Relaxed surfaces of ZrS5Ba3 (P4/mmm)

Miller indices refer to the conventional cell with roughly a = 4.8 Å, c = 11.1 Å. A slab's termination, or an adsorbate's site, needn't be the most stable one. Unless it was free, the lattice is the bulk crystal's, which may come from another functional.

A (001) slab (3 Ba, 5 S and 1 Zr atoms), relaxed in r2SCAN+rVV10 with the first 5 atoms held:
9
Lattice="4.8772 0 0 0 4.8772 0 0 0 23.9674" pbc="T T F"
S 0 0 10.901
Ba 2.439 2.439 11.139
Zr 0 0 13.484
S 2.439 0 13.484
S 0 2.439 13.484
Ba 0 0 7.955
S 2.439 2.439 8.03
Ba 2.439 2.439 15.671
S 0 0 16.059

A (110) slab (9 Ba, 15 S and 3 Zr atoms), relaxed in r2SCAN+rVV10 with the first 11 atoms held:
27
Lattice="6.8975 0 0 0 11.1687 0 0 0 26.1462" pbc="T T F"
S 1.724 0 11.349
S 5.173 0 11.349
Zr 0 0 13.073
Ba 3.449 2.346 13.073
S 0 2.583 13.073
Ba 0 5.584 13.073
S 3.449 5.584 13.073
S 0 8.586 13.073
Ba 3.449 8.823 13.073
S 1.724 0 14.797
S 5.173 0 14.797
S 5.616 0 8.026
Zr 3.728 0 9.466
S 3.258 2.505 9.612
S 3.258 8.663 9.612
Ba 6.878 2.386 9.842
Ba 6.878 8.783 9.842
Ba 3.471 5.584 9.918
S 6.728 5.584 9.957
Ba 3.471 5.584 16.228
S 6.728 5.584 16.189
Ba 6.878 2.386 16.304
Ba 6.878 8.783 16.304
S 3.258 2.505 16.534
S 3.258 8.663 16.534
Zr 3.728 0 16.68
S 5.616 0 18.12

A (100) slab (9 Ba, 15 S and 3 Zr atoms), relaxed in r2SCAN+rVV10 with the first 9 atoms held:
27
Lattice="4.8772 0 0 0 11.1687 0 0 0 27.9931" pbc="T T F"
S 0 0 12.777
Ba 2.439 2.346 12.777
S 2.439 5.584 12.777
Ba 2.439 8.823 12.777
Zr 0 0 15.216
S 2.439 0 15.216
S 0 2.583 15.216
Ba 0 5.584 15.216
S 0 8.586 15.216
S 0 0 7.675
Ba 2.439 2.495 8.299
Ba 2.439 8.674 8.299
S 2.439 5.584 8.517
Zr 0 0 10.15
S 0 2.567 10.335
S 0 8.601 10.335
S 2.439 0 10.374
Ba 0 5.584 10.543
S 2.439 5.584 17.571
S 0 0 17.703
Ba 2.439 2.255 17.715
Ba 2.439 8.914 17.715
Ba 0 5.584 19.528
S 0 2.56 19.811
S 0 8.609 19.811
Zr 0 0 20.114
S 2.439 0 20.624

A (210) slab (15 Ba, 25 S and 5 Zr atoms), relaxed in r2SCAN+rVV10 with the first 18 atoms held:
45
Lattice="10.9058 0 0 0 11.1687 0 0 0 25.6152" pbc="T T F"
S 1.091 0 11.172
Zr 6.543 0 11.172
S 6.543 2.583 11.172
Ba 6.543 5.584 11.172
S 6.543 8.586 11.172
S 4.362 0 12.262
Ba 9.815 2.346 12.262
S 9.815 5.584 12.262
Ba 9.815 8.823 12.262
Zr 2.181 0 13.353
S 7.634 0 13.353
S 2.181 2.583 13.353
Ba 2.181 5.584 13.353
S 2.181 8.586 13.353
S 0 0 14.443
Ba 5.453 2.346 14.443
S 5.453 5.584 14.443
Ba 5.453 8.823 14.443
S 2.323 0 7.814
Ba 7.746 2.503 8.385
Ba 7.746 8.666 8.385
S 7.957 5.584 8.484
S 5.602 0 8.827
Zr 0.276 0 8.936
S 10.825 2.54 8.981
S 10.825 8.629 8.981
Ba 0.075 5.584 9.343
S 8.787 0 9.958
Ba 3.275 2.262 10.089
Ba 3.275 8.906 10.089
S 3.188 5.584 10.353
Ba 8.835 5.584 15.196
S 8.708 2.567 15.371
S 8.708 8.602 15.371
S 3.214 0 15.603
Zr 8.796 0 15.83
S 1.072 5.584 16.299
Ba 0.942 2.341 16.402
Ba 0.942 8.827 16.402
S 6.477 0 16.847
Ba 3.877 5.584 17.349
Zr 4.299 0 17.697
S 10.227 0 17.742
S 3.735 2.384 18.05
S 3.735 8.785 18.05
